Relaxed structures from a DFT study of a regular O atom near the interface of amorphous HfO2 on amorphous In3GaZn2O8

They can include metastable forms and reference structures, such as a clean host or a free molecule. Learned potentials proposed many of the starting structures, and made any amorphous part.

A reaction's end (Ga10HHf40In30O160Zn20, charge +1), relaxed in HSE06:
261
Lattice="11 0 0 0 11 0 0 0 26.6804" pbc="T T T"
O 4.345 5.766 0.336
In 1.722 9.227 0.259
O 5.042 0.016 0.543
Ga 0.82 4.069 0.736
O 3.474 8.272 0.755
In 9.636 1.815 0.946
O 10.501 5.389 0.935
Zn 5.08 1.883 1.079
O 0.42 7.772 1.131
O 7.004 5.313 1.445
Zn 6.907 7.406 1.427
O 7.438 9.657 1.475
O 8.862 7.36 1.587
In 9.623 9.409 1.802
In 1.898 0.919 1.928
O 0.593 2.579 1.902
O 1.94 5.066 1.936
O 0.72 10.188 1.918
In 4.862 9.515 1.976
In 3.662 6.526 2.112
Zn 7.224 0.422 2.254
In 8.875 5.286 2.347
O 3.554 2.135 2.384
Ga 0.722 6.439 2.398
O 9.244 0.419 2.502
O 6.408 2.288 2.535
Zn 5.917 4.143 2.477
O 9.135 3.219 2.755
O 5.386 7.623 2.785
O 3.124 10.396 2.961
Zn 3.004 3.79 3.19
O 2.106 7.287 3.349
O 4.566 5.041 3.48
O 5.804 10.71 3.553
O 10.479 5.973 3.666
In 1.559 9.219 3.724
Zn 4.255 0.869 3.8
In 10.945 3.349 3.943
O 10.283 9.123 3.901
Zn 7.75 2.418 3.967
O 7.867 5.662 4.238
O 0.658 1.314 4.313
In 9.97 0.128 4.558
O 1.795 3.972 4.662
In 5.796 6.598 4.677
In 9.253 7.415 4.675
O 7.298 8.116 4.934
O 8.045 0.697 4.982
In 6.664 9.973 5.338
O 3.514 1.416 5.442
O 9.792 3.695 5.623
O 7.065 3.115 5.673
O 3.874 6.975 5.713
Ga 8.085 4.671 5.822
O 1.878 9.218 5.79
In 2.486 5.435 5.898
In 1.566 1.335 6.223
O 4.76 9.79 6.34
O 6.278 5.495 6.388
O 9.984 8.008 6.516
O 10.73 0.114 6.587
Ga 3.416 8.531 6.567
Ga 4.292 0.518 6.85
Zn 5.495 3.662 6.91
In 7.636 1.489 6.971
Zn 0.362 9.266 7.008
O 3.619 4.151 7.136
O 7.39 10.448 7.243
O 0.992 5.614 7.293
O 5.57 1.673 7.439
O 8.829 5.418 7.372
In 10.556 4.049 7.617
O 2.74 0.398 7.801
O 0.889 2.389 7.929
Ga 9.228 7.133 7.889
H 3.318 4.474 8.002
O 9.11 2.35 8.075
Zn 6.585 6.074 8.192
O 2.983 8.179 8.39
In 10.394 0.692 8.607
O 7.629 7.662 8.609
O 6.446 4.093 8.821
Zn 1.444 6.615 8.871
O 0.566 9.756 8.956
In 7.025 9.639 9.089
O 10.48 7.149 9.292
Zn 5.467 1.337 9.448
Zn 2.105 2.241 9.438
In 2.72 10.09 9.428
O 4.984 10.439 9.553
O 10.046 4.384 9.706
O 2.99 5.391 9.654
O 9.024 10.159 9.706
O 7.316 1.377 9.843
In 8.171 3.371 9.808
O 4.047 2.501 9.928
O 5.535 6.443 9.881
In 4.793 4.413 10.049
Ga 10.319 8.881 10.17
In 3.771 7.37 10.32
O 10.463 1.295 10.564
O 2.293 0.633 10.714
Ga 9.765 5.932 10.781
O 1.703 7.139 10.917
O 6.564 9.098 11.109
O 1.655 3.139 11.193
O 7.979 5.29 11.216
In 8.57 0.66 11.32
O 9.108 7.702 11.286
In 6.979 7.099 11.369
O 3.454 9.147 11.354
Ga 5.079 10.123 11.566
In 2.015 5.111 11.68
Zn 0.757 0.295 11.802
O 8.63 2.763 11.861
O 0.019 9.472 11.858
In 3.503 1.978 11.983
In 10.721 3.038 11.969
O 4.016 4.187 12.065
O 10.854 5.263 12.143
O 5.367 0.888 12.239
O 5.192 6.82 12.571
In 1.447 8.155 12.744
Zn 8.031 4.255 12.961
O 8.155 10.619 13.033
In 9.218 8.758 13.108
O 10.781 1.254 13.189
Ga 4.89 5.179 13.324
O 2.173 6.258 13.514
O 2.583 0.975 13.567
O 5.149 9.821 13.602
O 6.321 4.126 13.755
O 0.947 3.682 13.882
O 10.709 7.525 13.882
O 7.673 7.594 13.874
Zn 5.8 8.03 14.028
Hf 6.299 0.378 14.234
O 9.252 4.607 14.402
Hf 0.133 5.559 14.353
Zn 3.334 10.339 14.365
O 2.323 8.683 14.571
Zn 9.709 0.581 14.752
Hf 1.109 1.875 14.762
O 5.203 1.905 15.077
O 4.303 5.263 15.068
O 7.979 0.355 15.427
Hf 3.072 6.912 15.405
O 0.431 10.824 15.409
Zn 8.303 6.689 15.472
O 10.33 2.294 15.713
O 4.858 7.919 15.7
Hf 5.828 3.871 15.756
O 1.524 5.703 15.96
O 5.708 10.696 16.119
O 2.423 2.369 16.222
O 10.046 5.962 16.216
O 6.982 5.426 16.332
O 3.027 10.724 16.301
O 7.497 2.786 16.359
Hf 9.267 3.869 16.388
Hf 4.297 1.2 16.836
Hf 1.33 9.687 16.755
O 7.637 7.929 16.996
O 2.387 7.803 17.231
Hf 5.785 8.904 17.197
Hf 7.785 0.936 17.349
O 4.668 3.352 17.314
O 10.754 8.27 17.414
O 0.084 4.062 17.603
Hf 0.591 6.384 17.659
O 9.458 10.684 17.686
Hf 1.971 3.309 17.908
O 8.631 4.645 18.184
O 5.92 1.245 18.301
O 9.185 2.05 18.331
Hf 7.086 5.997 18.307
Hf 9.002 8.804 18.341
O 5.296 7.375 18.436
O 4.469 9.873 18.531
O 7.188 10.014 18.496
O 1.255 10.647 18.515
O 3.334 1.885 18.672
O 2.147 5.145 18.746
O 0.866 2.117 19.137
Hf 10.447 0.553 19.274
O 5.975 4.782 19.273
Hf 5.222 2.982 19.433
Hf 10.018 3.665 19.446
O 10.669 5.87 19.515
O 8.322 7.177 19.477
Hf 3.644 8.139 19.458
O 1.525 7.72 19.783
O 9.992 9.473 20.012
Hf 5.87 10.685 20.022
Hf 2.474 0.675 20.097
O 6.803 2.418 20.502
O 4.495 1.019 20.72
O 9.806 1.942 20.746
O 8.676 4.509 20.721
Hf 1.518 5.772 20.651
O 3.633 6.526 20.671
O 2.706 9.722 20.775
O 5.046 9.006 20.914
O 0.619 0.184 21.026
O 0.457 3.991 21.046
Hf 9.284 6.345 21.136
O 4.315 3.678 21.159
Hf 0.695 9.069 21.203
O 7.298 10.613 21.372
O 2.293 1.927 21.72
O 0.093 6.978 21.888
Hf 7.469 3.466 21.987
Hf 0.311 2.151 22.09
O 8.028 7.611 22.098
Hf 4.391 5.476 22.248
O 6.41 5.197 22.398
O 2.249 5.624 22.548
Hf 3.884 9.137 22.621
Hf 4.145 2.136 22.656
Hf 8.2 9.522 22.669
O 1.95 8.555 22.842
O 10.212 9.397 22.811
O 4.209 0.027 23.134
O 8.864 5.37 23.079
O 6.184 2.346 23.262
O 8.868 2.622 23.293
O 4.783 7.37 23.286
O 4.026 4.032 23.646
O 0.591 0.672 23.732
O 0.412 3.245 23.827
Hf 7.271 6.578 23.803
Hf 1.343 6.853 23.83
O 7.284 8.637 24.274
O 8.606 10.912 24.266
O 3.199 1.811 24.566
Hf 9.704 4.214 24.554
Hf 7.52 1.708 24.687
Hf 10.506 10.245 24.695
O 10.936 5.902 24.928
O 3.733 9.197 24.871
O 6.133 0.189 24.956
O 5.76 5.804 25.004
O 2.81 6.303 25.058
Hf 4.125 0.115 25.275
Hf 1.164 1.897 25.261
O 0.581 8.498 25.253
O 8.035 3.505 25.507
O 8.421 6.245 25.492
Hf 3.844 4.334 25.608
Hf 4.493 7.385 25.596
Hf 7.299 9.886 26.077
O 10.844 0.569 26.205
O 10.587 3.124 26.21
O 9.303 9.15 26.231
O 2.161 3.502 26.279
Zn 6.754 4.691 26.317
O 5.275 3.181 26.38
Hf 10.033 7.112 26.369
O 2.374 0.279 26.514
O 6.038 8.307 26.568
O 7.934 0.962 26.659
